Relaxed structures from a DFT study of interstitial H at the Si core of the Frank partial of vacancy type in SiC (P63mc)

They can include metastable forms and reference structures, such as a clean host or a free molecule. Learned potentials proposed many of the starting structures, and made any amorphous part.

The defect in the perfect supercell (C384HSi384), relaxed in r2SCAN:
769
Lattice="15.992 -20.1532 0 15.992 20.1532 0 0 0 12.3107" pbc="T T T"
C 17.77 -15.736 0.001
Si 15.993 -15.111 0.001
C 10.661 -13.225 0.001
C 15.992 -13.226 0.001
C 21.323 -13.227 0
Si 14.216 -12.593 0.001
Si 19.548 -12.594 0
C 8.885 -10.701 -0.001
C 14.216 -10.701 -0.001
Si 10.662 -10.076 -0.001
Si 15.993 -10.076 -0.001
C 10.662 -8.189 0
C 15.992 -8.189 0
C 21.323 -8.189 0
Si 7.109 -7.559 -0.001
Si 12.438 -7.557 0
Si 17.769 -7.558 0
Si 23.099 -7.559 0
C 7.108 -5.664 0
C 12.438 -5.663 0.001
C 17.768 -5.663 0.001
C 23.098 -5.664 0.002
Si 5.332 -5.041 0
Si 10.662 -5.039 0.001
Si 15.991 -5.039 0.001
Si 21.321 -5.04 0.001
Si 26.649 -5.046 0.001
C 10.662 -3.151 0
C 15.992 -3.151 0
C 21.322 -3.151 0.001
C 26.65 -3.153 0
Si 8.886 -2.52 -0.001
Si 14.215 -2.52 0
Si 19.544 -2.52 0
Si 24.87 -2.522 0
C 30.248 -0.672 0.02
C 19.546 -0.625 -0.001
Si 15.992 -0.001 -0.001
Si 21.32 -0.001 -0.001
C 10.662 1.887 -0.001
C 15.992 1.887 0
C 21.322 1.888 0.001
C 26.649 1.89 0.003
Si 7.112 2.519 -0.001
Si 12.439 2.518 0
Si 17.768 2.518 0
Si 23.096 2.52 0.001
Si 28.418 2.533 0.001
C 7.108 4.413 0.001
C 12.438 4.413 0.001
C 17.768 4.413 0.002
C 23.098 4.413 0.003
C 28.427 4.418 0.004
Si 5.333 5.039 0.001
Si 10.662 5.036 0.001
Si 15.991 5.036 0.001
Si 21.32 5.038 0.002
Si 26.648 5.043 0.004
C 10.662 6.925 0
C 15.992 6.925 0
C 21.323 6.926 0.001
Si 8.885 7.556 0
Si 14.215 7.555 -0.001
Si 19.545 7.556 0
Si 24.875 7.559 0.001
C 10.661 11.962 -0.001
C 21.323 11.964 -0.001
Si 12.437 12.588 -0.001
C 12.435 14.485 -0.001
C 17.772 14.486 -0.001
H 30.698 -0.785 1.028
Si 15.108 -17.63 1.541
C 15.101 -15.742 1.54
Si 13.324 -15.111 1.543
Si 18.66 -15.112 1.541
C 13.327 -13.226 1.54
C 18.658 -13.226 1.539
Si 11.549 -12.594 1.54
Si 16.882 -12.594 1.539
C 11.551 -10.701 1.538
C 16.882 -10.701 1.538
C 22.212 -10.702 1.537
Si 7.996 -10.077 1.538
Si 13.327 -10.076 1.538
Si 18.659 -10.077 1.538
C 7.996 -8.189 1.538
C 13.327 -8.189 1.539
C 18.657 -8.189 1.539
C 23.988 -8.19 1.538
Si 9.773 -7.558 1.539
Si 15.104 -7.557 1.539
Si 20.434 -7.558 1.539
Si 25.764 -7.561 1.539
C 9.773 -5.663 1.54
C 15.103 -5.663 1.54
C 20.433 -5.663 1.54
C 25.763 -5.665 1.541
Si 7.997 -5.04 1.539
Si 13.326 -5.039 1.54
Si 18.656 -5.039 1.54
Si 23.985 -5.041 1.54
C 2.667 -3.151 1.534
C 7.997 -3.151 1.538
C 13.327 -3.151 1.539
C 18.657 -3.151 1.539
C 23.987 -3.151 1.54
C 29.315 -3.154 1.531
Si 6.222 -2.52 1.537
Si 11.551 -2.52 1.538
Si 16.88 -2.52 1.539
Si 22.208 -2.52 1.539
Si 27.532 -2.532 1.539
C 0.89 -0.621 1.52
C 6.222 -0.625 1.535
C 11.551 -0.625 1.537
C 16.881 -0.625 1.538
C 22.209 -0.626 1.538
C 27.508 -0.631 1.542
Si 2.681 0.003 1.534
Si 8 -0.001 1.536
Si 13.328 -0.001 1.537
Si 18.657 -0.001 1.538
Si 23.981 0.001 1.54
C 2.668 1.889 1.537
C 7.998 1.887 1.538
C 13.327 1.887 1.538
C 18.657 1.887 1.539
C 23.986 1.888 1.54
C 29.31 1.905 1.541
Si 4.449 2.521 1.538
Si 9.775 2.518 1.538
Si 15.104 2.518 1.539
Si 20.432 2.519 1.54
Si 25.757 2.524 1.543
C 4.442 4.414 1.54
C 9.773 4.413 1.54
C 15.103 4.413 1.54
C 20.433 4.413 1.541
C 25.763 4.415 1.543
Si 7.997 5.037 1.54
Si 13.326 5.036 1.54
Si 18.656 5.037 1.54
Si 23.984 5.039 1.542
C 7.996 6.926 1.539
C 13.327 6.925 1.538
C 18.657 6.925 1.539
C 23.987 6.927 1.54
Si 6.22 7.557 1.539
Si 11.55 7.555 1.538
Si 16.881 7.555 1.538
Si 22.21 7.557 1.539
C 11.551 9.451 1.537
C 16.882 9.45 1.537
C 22.212 9.452 1.537
Si 7.997 10.074 1.537
Si 13.328 10.072 1.537
Si 18.659 10.073 1.537
C 13.327 11.963 1.538
C 18.658 11.963 1.538
Si 15.104 12.59 1.538
Si 20.435 12.594 1.538
C 15.102 14.488 1.538
C 20.434 14.489 1.539
Si 13.323 15.1 1.54
Si 18.659 15.11 1.538
Si 16.886 17.625 1.532
Si 29.205 0.063 1.622
C 15.992 -18.261 3.076
Si 17.775 -17.63 3.077
C 17.768 -15.738 3.079
Si 15.992 -15.113 3.08
C 10.661 -13.225 3.079
C 15.992 -13.227 3.078
C 21.323 -13.227 3.078
Si 14.215 -12.594 3.079
Si 19.547 -12.595 3.078
C 8.885 -10.701 3.076
C 14.216 -10.701 3.077
C 19.547 -10.701 3.076
Si 10.662 -10.076 3.077
Si 15.993 -10.076 3.077
Si 21.324 -10.078 3.076
C 10.662 -8.189 3.077
C 15.992 -8.189 3.078
C 21.323 -8.189 3.077
Si 7.108 -7.558 3.077
Si 12.438 -7.557 3.078
Si 17.769 -7.557 3.078
Si 23.099 -7.559 3.078
C 7.107 -5.663 3.078
C 12.438 -5.663 3.079
C 17.768 -5.663 3.079
C 23.098 -5.664 3.08
Si 5.331 -5.04 3.078
Si 10.662 -5.039 3.078
Si 15.991 -5.039 3.079
Si 21.321 -5.04 3.079
Si 26.65 -5.044 3.08
C 5.331 -3.151 3.076
C 10.662 -3.151 3.077
C 15.992 -3.151 3.078
C 21.322 -3.151 3.079
C 26.651 -3.152 3.079
Si 3.557 -2.521 3.075
Si 8.886 -2.52 3.077
Si 14.215 -2.52 3.077
Si 19.544 -2.52 3.078
Si 24.871 -2.522 3.079
C 3.556 -0.625 3.072
C 8.887 -0.625 3.075
C 14.216 -0.625 3.076
C 19.546 -0.625 3.077
C 24.868 -0.626 3.081
C 30.196 -0.617 3.069
Si 0.007 0.012 3.076
Si 5.336 -0.001 3.074
Si 10.664 -0.001 3.076
Si 15.993 -0.001 3.076
Si 21.321 -0.001 3.078
Si 26.631 0.003 3.096
C 5.333 1.888 3.076
C 10.662 1.887 3.077
C 15.992 1.887 3.077
C 21.322 1.887 3.079
C 26.649 1.89 3.082
Si 7.111 2.519 3.077
Si 12.439 2.518 3.077
Si 17.768 2.518 3.078
Si 23.096 2.52 3.08
Si 28.419 2.534 3.095
C 7.107 4.413 3.079
C 12.438 4.413 3.079
C 17.768 4.413 3.079
C 23.098 4.413 3.081
C 28.427 4.419 3.084
Si 5.332 5.039 3.079
Si 10.662 5.037 3.078
Si 15.991 5.036 3.079
Si 21.32 5.038 3.08
Si 26.648 5.043 3.083
C 10.662 6.925 3.077
C 15.992 6.925 3.078
C 21.322 6.926 3.078
Si 8.885 7.556 3.077
Si 14.216 7.555 3.077
Si 19.546 7.556 3.078
Si 24.875 7.559 3.079
C 8.885 9.451 3.076
C 14.216 9.45 3.075
C 19.547 9.451 3.076
Si 10.662 10.073 3.076
Si 15.993 10.073 3.076
Si 21.324 10.075 3.076
C 10.661 11.963 3.077
C 15.992 11.963 3.076
C 21.323 11.964 3.077
Si 12.437 12.59 3.077
Si 17.77 12.593 3.076
C 12.436 14.488 3.079
C 17.767 14.49 3.076
Si 15.992 15.11 3.077
C 15.99 17.006 3.072
Si 14.211 17.625 3.077
Si 15.103 -17.628 4.62
C 15.102 -15.738 4.619
Si 13.326 -15.11 4.623
Si 18.659 -15.114 4.618
C 13.326 -13.225 4.619
C 18.658 -13.227 4.617
Si 11.549 -12.594 4.618
Si 16.882 -12.595 4.617
C 11.551 -10.701 4.616
C 16.881 -10.701 4.615
C 22.212 -10.702 4.615
Si 7.997 -10.077 4.615
Si 13.327 -10.076 4.616
Si 18.658 -10.077 4.615
C 7.996 -8.189 4.616
C 13.327 -8.189 4.616
C 18.657 -8.189 4.616
C 23.988 -8.189 4.616
Si 9.773 -7.558 4.616
Si 15.104 -7.557 4.617
Si 20.434 -7.558 4.617
Si 25.764 -7.56 4.616
C 9.773 -5.663 4.617
C 15.103 -5.663 4.618
C 20.433 -5.663 4.618
C 25.763 -5.664 4.619
Si 7.997 -5.04 4.617
Si 13.326 -5.039 4.617
Si 18.656 -5.039 4.618
Si 23.985 -5.041 4.619
C 2.665 -3.15 4.613
C 7.997 -3.151 4.615
C 13.327 -3.151 4.616
C 18.657 -3.151 4.617
C 23.987 -3.151 4.618
C 29.317 -3.15 4.614
Si 6.221 -2.52 4.615
Si 11.551 -2.52 4.616
Si 16.88 -2.52 4.617
Si 22.208 -2.52 4.618
Si 27.538 -2.522 4.618
C 0.887 -0.625 4.606
C 6.221 -0.625 4.612
C 11.552 -0.625 4.614
C 16.881 -0.625 4.615
C 22.209 -0.626 4.618
C 27.54 -0.625 4.619
Si 2.669 0.001 4.611
Si 8 -0.001 4.614
Si 13.328 -0.001 4.615
Si 18.657 -0.001 4.616
Si 23.981 0 4.622
Si 29.311 0.005 4.631
C 2.666 1.888 4.614
C 7.997 1.887 4.615
C 13.327 1.887 4.616
C 18.657 1.887 4.617
C 23.986 1.888 4.619
C 29.318 1.89 4.621
Si 4.445 2.52 4.615
Si 9.775 2.518 4.616
Si 15.104 2.518 4.616
Si 20.433 2.519 4.618
Si 25.758 2.523 4.624
C 4.442 4.413 4.617
C 9.773 4.413 4.617
C 15.103 4.413 4.617
C 20.433 4.413 4.619
C 25.763 4.415 4.622
Si 7.997 5.037 4.617
Si 13.326 5.036 4.617
Si 18.656 5.037 4.618
Si 23.985 5.039 4.62
C 7.996 6.926 4.616
C 13.327 6.925 4.616
C 18.657 6.926 4.617
C 23.988 6.926 4.618
Si 6.22 7.557 4.616
Si 11.55 7.556 4.616
Si 16.881 7.556 4.616
Si 22.21 7.557 4.617
C 11.551 9.451 4.615
C 16.882 9.451 4.614
C 22.212 9.452 4.615
Si 7.997 10.075 4.615
Si 13.327 10.073 4.614
Si 18.658 10.074 4.614
C 13.327 11.963 4.615
C 18.658 11.964 4.615
Si 15.104 12.592 4.615
Si 20.435 12.594 4.615
C 15.102 14.49 4.615
C 20.433 14.49 4.616
Si 13.325 15.109 4.617
Si 18.658 15.112 4.616
Si 16.882 17.631 4.613
C 3.555 -0.625 6.148
Si 0.004 0.002 6.149
C 15.993 -18.265 6.153
Si 17.772 -17.633 6.154
C 17.768 -15.74 6.157
Si 15.993 -15.112 6.157
C 10.661 -13.226 6.157
C 15.992 -13.226 6.156
C 21.323 -13.227 6.155
Si 14.216 -12.594 6.157
Si 19.547 -12.595 6.155
C 8.885 -10.701 6.154
C 14.216 -10.701 6.155
C 19.547 -10.701 6.154
Si 10.662 -10.077 6.155
Si 15.993 -10.076 6.154
Si 21.324 -10.078 6.154
C 10.662 -8.189 6.155
C 15.992 -8.189 6.155
C 21.323 -8.189 6.155
Si 7.108 -7.558 6.155
Si 12.438 -7.557 6.155
Si 17.769 -7.558 6.155
Si 23.099 -7.559 6.155
C 7.107 -5.663 6.156
C 12.438 -5.663 6.156
C 17.768 -5.663 6.157
C 23.098 -5.664 6.157
Si 5.331 -5.04 6.155
Si 10.662 -5.039 6.156
Si 15.991 -5.039 6.156
Si 21.321 -5.04 6.157
Si 26.651 -5.042 6.157
C 5.331 -3.151 6.153
C 10.662 -3.151 6.155
C 15.992 -3.151 6.155
C 21.322 -3.151 6.156
C 26.653 -3.151 6.157
Si 3.556 -2.521 6.151
Si 8.886 -2.52 6.154
Si 14.215 -2.52 6.155
Si 19.544 -2.52 6.156
Si 24.874 -2.52 6.157
C 8.887 -0.625 6.152
C 14.216 -0.625 6.154
C 19.546 -0.625 6.155
C 24.878 -0.625 6.157
C 30.21 -0.626 6.161
Si 5.335 -0.001 6.15
Si 10.664 -0.001 6.153
Si 15.992 -0.001 6.154
Si 21.321 -0.001 6.157
Si 26.651 0 6.161
C 5.332 1.887 6.153
C 10.663 1.887 6.154
C 15.992 1.887 6.155
C 21.322 1.888 6.157
C 26.653 1.888 6.16
Si 7.11 2.519 6.154
Si 12.439 2.518 6.155
Si 17.768 2.518 6.156
Si 23.097 2.519 6.159
Si 28.428 2.522 6.162
C 7.107 4.413 6.156
C 12.438 4.413 6.156
C 17.768 4.413 6.157
C 23.098 4.413 6.159
C 28.429 4.414 6.161
Si 5.332 5.038 6.156
Si 10.662 5.036 6.156
Si 15.991 5.036 6.156
Si 21.321 5.037 6.158
Si 26.651 5.04 6.16
C 10.662 6.925 6.155
C 15.992 6.925 6.155
C 21.323 6.926 6.156
Si 8.885 7.556 6.155
Si 14.215 7.555 6.154
Si 19.546 7.556 6.155
Si 24.876 7.558 6.156
C 8.885 9.451 6.154
C 14.216 9.45 6.153
C 19.547 9.451 6.153
Si 10.662 10.074 6.154
Si 15.993 10.073 6.153
Si 21.324 10.075 6.154
C 10.661 11.963 6.154
C 15.992 11.963 6.153
C 21.323 11.964 6.154
Si 12.438 12.592 6.154
Si 17.77 12.593 6.154
C 12.437 14.489 6.155
C 17.768 14.489 6.155
Si 15.992 15.111 6.154
C 15.992 17.002 6.151
Si 14.217 17.631 6.154
Si 15.105 -17.631 7.692
C 15.103 -15.739 7.697
Si 13.327 -15.113 7.698
Si 18.659 -15.114 7.695
C 13.327 -13.227 7.696
C 18.658 -13.227 7.694
Si 11.55 -12.595 7.695
Si 16.882 -12.594 7.694
C 11.551 -10.701 7.693
C 16.882 -10.701 7.693
C 22.212 -10.702 7.692
Si 7.997 -10.077 7.693
Si 13.327 -10.076 7.693
Si 18.659 -10.077 7.693
C 7.997 -8.189 7.693
C 13.327 -8.189 7.694
C 18.657 -8.189 7.694
C 23.988 -8.19 7.693
Si 9.773 -7.558 7.694
Si 15.104 -7.557 7.694
Si 20.434 -7.558 7.694
Si 25.764 -7.56 7.693
C 9.773 -5.663 7.695
C 15.103 -5.663 7.695
C 20.433 -5.664 7.696
C 25.763 -5.664 7.695
Si 7.997 -5.04 7.694
Si 13.326 -5.039 7.695
Si 18.656 -5.039 7.695
Si 23.985 -5.041 7.696
C 2.666 -3.151 7.691
C 7.997 -3.151 7.693
C 13.327 -3.151 7.694
C 18.657 -3.151 7.695
C 23.987 -3.151 7.695
C 29.319 -3.151 7.692
Si 6.223 -2.52 7.691
Si 11.551 -2.52 7.693
Si 16.88 -2.52 7.694
Si 22.209 -2.52 7.695
Si 27.541 -2.523 7.695
C 0.891 -0.626 7.684
C 6.223 -0.626 7.688
C 11.551 -0.625 7.692
C 16.881 -0.625 7.693
C 22.213 -0.625 7.695
C 27.546 -0.626 7.699
Si 2.671 0 7.686
Si 8.001 -0.001 7.69
Si 13.328 -0.001 7.693
Si 18.657 -0.001 7.694
Si 23.988 0 7.696
Si 29.318 0.001 7.701
C 2.668 1.888 7.692
C 7.998 1.887 7.692
C 13.327 1.887 7.693
C 18.657 1.887 7.694
C 23.988 1.887 7.697
C 29.321 1.887 7.7
Si 4.446 2.52 7.692
Si 9.775 2.518 7.693
Si 15.104 2.518 7.694
Si 20.432 2.519 7.695
Si 25.762 2.521 7.698
C 4.442 4.414 7.695
C 9.773 4.413 7.695
C 15.103 4.413 7.695
C 20.433 4.413 7.697
C 25.764 4.413 7.7
Si 7.997 5.037 7.695
Si 13.326 5.036 7.695
Si 18.656 5.037 7.695
Si 23.986 5.038 7.698
C 7.996 6.926 7.694
C 13.327 6.925 7.694
C 18.657 6.925 7.694
C 23.988 6.926 7.695
Si 6.22 7.557 7.694
Si 11.55 7.555 7.693
Si 16.881 7.555 7.693
Si 22.211 7.557 7.694
C 11.551 9.45 7.692
C 16.882 9.45 7.691
C 22.212 9.451 7.692
Si 7.997 10.074 7.692
Si 13.328 10.072 7.692
Si 18.658 10.074 7.692
C 13.327 11.962 7.692
C 18.658 11.963 7.692
Si 15.104 12.591 7.692
Si 20.435 12.594 7.693
C 15.103 14.488 7.693
C 20.434 14.489 7.694
Si 13.326 15.109 7.693
Si 18.659 15.111 7.693
Si 16.884 17.631 7.687
C 15.995 -18.265 9.231
Si 17.776 -17.631 9.23
C 17.769 -15.739 9.235
Si 15.994 -15.111 9.233
C 10.662 -13.227 9.235
C 15.993 -13.226 9.233
C 21.323 -13.227 9.233
Si 14.216 -12.593 9.234
Si 19.547 -12.595 9.232
C 8.886 -10.702 9.232
C 14.216 -10.701 9.232
C 19.547 -10.701 9.232
Si 10.662 -10.077 9.232
Si 15.993 -10.076 9.232
Si 21.324 -10.078 9.232
C 10.662 -8.189 9.233
C 15.992 -8.189 9.233
C 21.323 -8.189 9.233
Si 7.109 -7.559 9.232
Si 12.438 -7.557 9.233
Si 17.769 -7.557 9.233
Si 23.099 -7.559 9.233
C 7.108 -5.664 9.233
C 12.438 -5.663 9.234
C 17.768 -5.663 9.234
C 23.098 -5.664 9.235
Si 5.333 -5.041 9.232
Si 10.662 -5.039 9.233
Si 15.991 -5.039 9.234
Si 21.321 -5.04 9.234
Si 26.65 -5.044 9.233
C 5.333 -3.152 9.231
C 10.662 -3.151 9.232
C 15.992 -3.151 9.233
C 21.322 -3.151 9.233
C 26.652 -3.152 9.234
Si 3.56 -2.522 9.227
Si 8.886 -2.52 9.232
Si 14.215 -2.52 9.233
Si 19.544 -2.52 9.233
Si 24.874 -2.522 9.234
C 3.565 -0.627 9.221
C 8.887 -0.625 9.23
C 14.216 -0.625 9.231
C 19.546 -0.625 9.232
C 24.882 -0.626 9.237
Si 0.011 0.003 9.217
Si 5.341 0 9.226
Si 10.664 -0.001 9.231
Si 15.992 -0.001 9.232
Si 21.321 -0.001 9.232
Si 26.656 0.001 9.234
C 5.334 1.888 9.23
C 10.663 1.887 9.232
C 15.992 1.887 9.233
C 21.322 1.888 9.234
C 26.655 1.887 9.239
Si 7.112 2.519 9.231
Si 12.439 2.518 9.232
Si 17.768 2.518 9.233
Si 23.096 2.52 9.234
Si 28.428 2.52 9.234
C 7.108 4.413 9.234
C 12.438 4.413 9.234
C 17.768 4.413 9.234
C 23.098 4.413 9.236
C 28.43 4.411 9.24
Si 5.332 5.039 9.233
Si 10.662 5.036 9.233
Si 15.991 5.036 9.234
Si 21.32 5.038 9.235
Si 26.651 5.039 9.237
C 10.662 6.925 9.233
C 15.992 6.925 9.233
C 21.323 6.926 9.233
Si 8.885 7.556 9.232
Si 14.215 7.555 9.232
Si 19.546 7.556 9.233
Si 24.876 7.558 9.234
C 8.885 9.451 9.231
C 14.216 9.45 9.23
C 19.547 9.451 9.231
Si 10.662 10.073 9.231
Si 15.993 10.072 9.23
Si 21.324 10.075 9.231
C 10.661 11.962 9.232
C 15.993 11.962 9.23
C 21.323 11.964 9.232
Si 12.437 12.588 9.23
Si 17.77 12.592 9.231
C 12.435 14.484 9.229
C 17.769 14.488 9.232
Si 15.993 15.107 9.23
C 15.993 17 9.228
Si 14.219 17.624 9.227
C 30.215 -0.628 9.258
C 0.916 -0.631 10.74
Si 15.11 -17.623 10.765
C 15.103 -15.737 10.774
Si 13.326 -15.11 10.775
Si 18.66 -15.112 10.771
C 13.327 -13.226 10.773
C 18.658 -13.226 10.772
Si 11.549 -12.594 10.773
Si 16.882 -12.594 10.772
C 11.551 -10.701 10.771
C 16.882 -10.701 10.771
C 22.212 -10.702 10.77
Si 7.997 -10.077 10.771
Si 13.327 -10.076 10.771
Si 18.659 -10.077 10.771
C 7.997 -8.189 10.771
C 13.327 -8.189 10.772
C 18.657 -8.189 10.771
C 23.988 -8.19 10.771
Si 9.773 -7.558 10.771
Si 15.104 -7.557 10.772
Si 20.434 -7.558 10.772
Si 25.764 -7.561 10.771
C 9.773 -5.663 10.773
C 15.103 -5.663 10.773
C 20.433 -5.664 10.773
C 25.763 -5.665 10.773
Si 7.997 -5.04 10.772
Si 13.326 -5.039 10.773
Si 18.656 -5.039 10.773
Si 23.985 -5.042 10.773
C 2.67 -3.153 10.768
C 7.997 -3.151 10.771
C 13.327 -3.151 10.772
C 18.657 -3.151 10.772
C 23.986 -3.152 10.772
C 29.311 -3.168 10.755
Si 6.223 -2.52 10.769
Si 11.551 -2.52 10.771
Si 16.88 -2.52 10.772
Si 22.208 -2.521 10.772
Si 27.536 -2.529 10.771
C 6.223 -0.625 10.767
C 11.551 -0.625 10.77
C 16.881 -0.625 10.771
C 22.21 -0.626 10.771
C 27.556 -0.629 10.788
Si 2.694 0.002 10.757
Si 8.001 -0.001 10.769
Si 13.328 -0.001 10.77
Si 18.657 -0.001 10.771
Si 23.983 0 10.771
Si 29.304 0.022 10.761
C 2.671 1.889 10.768
C 7.998 1.888 10.771
C 13.327 1.887 10.771
C 18.657 1.887 10.772
C 23.986 1.888 10.773
C 29.325 1.886 10.787
Si 4.45 2.522 10.769
Si 9.775 2.518 10.771
Si 15.104 2.518 10.772
Si 20.432 2.519 10.773
Si 25.758 2.523 10.773
C 4.443 4.415 10.773
C 9.773 4.413 10.773
C 15.103 4.413 10.773
C 20.433 4.413 10.774
C 25.763 4.414 10.776
Si 7.997 5.037 10.772
Si 13.326 5.036 10.773
Si 18.656 5.037 10.773
Si 23.984 5.039 10.775
C 7.996 6.926 10.772
C 13.327 6.925 10.771
C 18.657 6.925 10.772
C 23.988 6.926 10.773
Si 6.22 7.557 10.771
Si 11.55 7.555 10.771
Si 16.881 7.555 10.771
Si 22.21 7.557 10.772
C 11.55 9.45 10.77
C 16.882 9.45 10.769
C 22.212 9.451 10.77
Si 7.997 10.074 10.77
Si 13.327 10.071 10.769
Si 18.659 10.073 10.77
C 13.326 11.962 10.77
C 18.659 11.963 10.77
Si 15.104 12.588 10.769
Si 20.436 12.593 10.771
C 15.103 14.484 10.77
C 20.435 14.488 10.771
Si 13.322 15.092 10.765
Si 18.661 15.109 10.77
Si 16.89 17.622 10.761
C 15.998 -18.258 12.303
Si 17.786 -17.624 12.308
C 19.547 -10.701 12.309
Si 21.324 -10.077 12.309
C 5.333 -3.152 12.309
Si 3.56 -2.522 12.306
C 3.56 -0.625 12.304
C 8.887 -0.625 12.308
C 14.216 -0.625 12.309
C 24.871 -0.626 12.309
Si 0.107 0.038 12.255
Si 5.34 0 12.307
Si 10.664 -0.001 12.309
Si 26.635 0.005 12.308
C 5.334 1.888 12.309
C 8.885 9.451 12.309
C 14.216 9.45 12.308
C 19.547 9.451 12.309
Si 10.662 10.072 12.309
Si 15.993 10.072 12.309
Si 21.324 10.075 12.309
C 15.993 11.962 12.309
Si 17.771 12.589 12.309
Si 15.997 15.097 12.308
C 15.996 16.992 12.301
Si 14.211 17.547 12.282
